Relaxed structures: Pm-3m FeNi3(100) on I4/mcm W5Si3(100)

4 cells of FeNi3(100) on 1 of W5Si3(100), with [011] along [001]; the film is strained by −0.6% and −3.2% in the plane and +2.1% along its normal. The learned potential PET-MAD placed the film on the substrate, for up to three pairs of terminations. DFT then relaxed up to 6 Å on each side of the interface, with the rest of the substrate held and the rest of the film rigid, and the same atoms of each slab alone.

The interface (16 Fe, 48 Ni, 18 Si and 30 W atoms), relaxed in r2SCAN+rVV10:
112
Lattice="4.9253 0 0 0 9.5955 0 0 0 43.2" pbc="T T F"
W 0.003 4.175 7.34
W 2.465 5.421 7.339
Si 2.465 2.991 7.984
Si 0.006 6.6 7.982
W 0.003 2.219 9.008
W 2.463 7.379 9.009
Si 1.23 0.002 9.36
Si 3.694 0.003 9.362
W 1.234 4.798 9.726
W 3.696 4.795 9.725
W 2.462 2.121 10.374
W 0.001 7.479 10.369
Si 0.002 3.16 11.319
Si 2.467 6.436 11.319
W 4.923 0.663 11.726
W 2.464 8.934 11.723
W 2.463 4.06 12.32
W 0.002 5.538 12.316
Si 2.463 1.61 12.836
Si 0 7.986 12.836
W 0 2.653 13.72
W 2.463 6.943 13.72
W 1.231 0 14.445
W 3.694 0 14.445
Si 1.231 4.798 14.445
Si 3.694 4.798 14.445
W 2.463 2.653 15.17
W 0 6.943 15.17
Si 0 1.605 16.06
Si 2.464 7.99 16.06
W 0.003 4.05 16.585
W 2.463 5.545 16.585
W 2.466 0.669 17.151
W 0.001 8.925 17.151
Si 2.457 3.156 17.613
Si 0.011 6.438 17.613
W 0.003 2.143 18.54
W 2.466 7.452 18.54
W 1.235 4.797 19.195
W 3.697 4.797 19.177
Si 1.235 0 19.504
Si 3.697 9.594 19.509
W 2.476 2.127 19.934
W 4.92 7.466 19.934
Si 0.047 2.954 21.014
Si 2.428 6.639 21.014
W 2.493 4.099 21.545
W 4.908 5.494 21.545
Fe 1.243 9.591 23.083
Ni 1.188 2.396 23.158
Fe 3.687 2.37 23.17
Ni 1.294 7.192 23.161
Fe 3.719 7.218 23.171
Ni 3.705 9.591 23.268
Fe 1.24 4.794 23.587
Ni 3.704 4.794 23.628
Ni 0.013 1.184 25.013
Ni 2.45 1.186 24.998
Ni 0.035 8.402 24.999
Ni 2.471 8.403 25.014
Ni 0.009 3.53 25.16
Ni 2.468 3.53 25.163
Ni 0.014 6.057 25.164
Ni 2.474 6.057 25.16
Fe 1.242 9.591 26.842
Ni 3.705 9.591 26.846
Ni 1.239 2.36 26.895
Fe 3.7 2.36 26.885
Fe 1.242 4.793 26.876
Ni 3.705 4.793 26.893
Ni 1.246 7.227 26.895
Fe 3.709 7.227 26.885
Ni 0.011 1.195 28.665
Ni 2.473 1.195 28.665
Ni 0.011 3.594 28.665
Ni 2.473 3.594 28.665
Ni 0.011 5.993 28.665
Ni 2.473 5.993 28.665
Ni 0.011 8.392 28.665
Ni 2.473 8.392 28.665
Ni 1.242 2.395 30.454
Fe 3.705 2.395 30.454
Fe 1.242 4.793 30.454
Ni 3.705 4.793 30.454
Ni 1.242 7.192 30.454
Fe 3.705 7.192 30.454
Fe 1.242 9.591 30.454
Ni 3.705 9.591 30.454
Ni 0.011 1.195 32.243
Ni 2.473 1.195 32.243
Ni 0.011 3.594 32.243
Ni 2.473 3.594 32.243
Ni 0.011 5.993 32.243
Ni 2.473 5.993 32.243
Ni 0.011 8.392 32.243
Ni 2.473 8.392 32.243
Ni 1.242 2.395 34.033
Fe 3.705 2.395 34.033
Fe 1.242 4.793 34.033
Ni 3.705 4.793 34.033
Ni 1.242 7.192 34.033
Fe 3.705 7.192 34.033
Fe 1.242 9.591 34.033
Ni 3.705 9.591 34.033
Ni 0.011 1.195 35.822
Ni 2.473 1.195 35.822
Ni 0.011 3.594 35.822
Ni 2.473 3.594 35.822
Ni 0.011 5.993 35.822
Ni 2.473 5.993 35.822
Ni 0.011 8.392 35.822
Ni 2.473 8.392 35.822

The strained slab of Pm-3m FeNi3(100) alone (16 Fe and 48 Ni atoms), relaxed in r2SCAN+rVV10:
64
Lattice="4.9253 0 0 0 9.5955 0 0 0 25.6" pbc="T T F"
Fe 3.707 2.394 6.475
Fe 1.244 4.793 6.475
Fe 3.707 7.192 6.475
Fe 1.244 9.591 6.475
Ni 1.244 2.394 6.626
Ni 3.707 4.793 6.626
Ni 1.244 7.192 6.626
Ni 3.707 9.591 6.626
Ni 0.013 1.194 8.326
Ni 2.476 1.194 8.326
Ni 0.013 3.593 8.326
Ni 2.476 3.593 8.326
Ni 0.013 5.992 8.326
Ni 2.476 5.992 8.326
Ni 0.013 8.391 8.326
Ni 2.476 8.391 8.326
Ni 1.244 2.394 10.124
Fe 3.707 2.394 10.105
Fe 1.244 4.793 10.105
Ni 3.707 4.793 10.124
Ni 1.244 7.192 10.124
Fe 3.707 7.192 10.105
Fe 1.244 9.591 10.105
Ni 3.707 9.591 10.124
Ni 0.013 1.194 11.905
Ni 2.476 1.194 11.905
Ni 0.013 3.593 11.905
Ni 2.476 3.593 11.905
Ni 0.013 5.992 11.905
Ni 2.476 5.992 11.905
Ni 0.013 8.391 11.905
Ni 2.476 8.391 11.905
Ni 1.244 2.394 13.695
Fe 3.707 2.394 13.695
Fe 1.244 4.793 13.695
Ni 3.707 4.793 13.695
Ni 1.244 7.192 13.695
Fe 3.707 7.192 13.695
Fe 1.244 9.591 13.695
Ni 3.707 9.591 13.695
Ni 0.013 1.194 15.484
Ni 2.476 1.194 15.484
Ni 0.013 3.593 15.484
Ni 2.476 3.593 15.484
Ni 0.013 5.992 15.484
Ni 2.476 5.992 15.484
Ni 0.013 8.391 15.484
Ni 2.476 8.391 15.484
Ni 1.244 2.394 17.273
Fe 3.707 2.394 17.273
Fe 1.244 4.793 17.273
Ni 3.707 4.793 17.273
Ni 1.244 7.192 17.273
Fe 3.707 7.192 17.273
Fe 1.244 9.591 17.273
Ni 3.707 9.591 17.273
Ni 0.013 1.194 19.062
Ni 2.476 1.194 19.062
Ni 0.013 3.593 19.062
Ni 2.476 3.593 19.062
Ni 0.013 5.992 19.062
Ni 2.476 5.992 19.062
Ni 0.013 8.391 19.062
Ni 2.476 8.391 19.062

The strained slab of Pm-3m FeNi3(100) alone (16 Fe and 48 Ni atoms), relaxed in r2SCAN+rVV10:
64
Lattice="4.9253 0 0 0 9.5955 0 0 0 25.6" pbc="T T F"
Ni 1.228 2.379 6.59
Ni 3.69 2.379 6.59
Ni 1.228 4.778 6.59
Ni 3.69 4.778 6.59
Ni 1.228 7.177 6.59
Ni 3.69 7.177 6.59
Ni 1.228 9.576 6.59
Ni 3.69 9.576 6.59
Fe 2.459 1.18 8.287
Ni 4.922 1.18 8.333
Ni 2.459 3.578 8.333
Fe 4.922 3.578 8.287
Fe 2.459 5.977 8.287
Ni 4.922 5.977 8.333
Ni 2.459 8.376 8.333
Fe 4.922 8.376 8.287
Ni 1.228 2.379 10.116
Ni 3.69 2.379 10.116
Ni 1.228 4.778 10.116
Ni 3.69 4.778 10.116
Ni 1.228 7.177 10.116
Ni 3.69 7.177 10.116
Ni 1.228 9.576 10.116
Ni 3.69 9.576 10.116
Fe 2.459 1.18 11.905
Ni 4.922 1.18 11.905
Ni 2.459 3.579 11.905
Fe 4.922 3.579 11.905
Fe 2.459 5.977 11.905
Ni 4.922 5.977 11.905
Ni 2.459 8.376 11.905
Fe 4.922 8.376 11.905
Ni 1.228 2.379 13.695
Ni 3.69 2.379 13.695
Ni 1.228 4.778 13.695
Ni 3.69 4.778 13.695
Ni 1.228 7.177 13.695
Ni 3.69 7.177 13.695
Ni 1.228 9.576 13.695
Ni 3.69 9.576 13.695
Fe 2.459 1.18 15.484
Ni 4.922 1.18 15.484
Ni 2.459 3.579 15.484
Fe 4.922 3.579 15.484
Fe 2.459 5.977 15.484
Ni 4.922 5.977 15.484
Ni 2.459 8.376 15.484
Fe 4.922 8.376 15.484
Ni 1.228 2.379 17.273
Ni 3.69 2.379 17.273
Ni 1.228 4.778 17.273
Ni 3.69 4.778 17.273
Ni 1.228 7.177 17.273
Ni 3.69 7.177 17.273
Ni 1.228 9.576 17.273
Ni 3.69 9.576 17.273
Fe 2.459 1.18 19.062
Ni 4.922 1.18 19.062
Ni 2.459 3.579 19.062
Fe 4.922 3.579 19.062
Fe 2.459 5.977 19.062
Ni 4.922 5.977 19.062
Ni 2.459 8.376 19.062
Fe 4.922 8.376 19.062
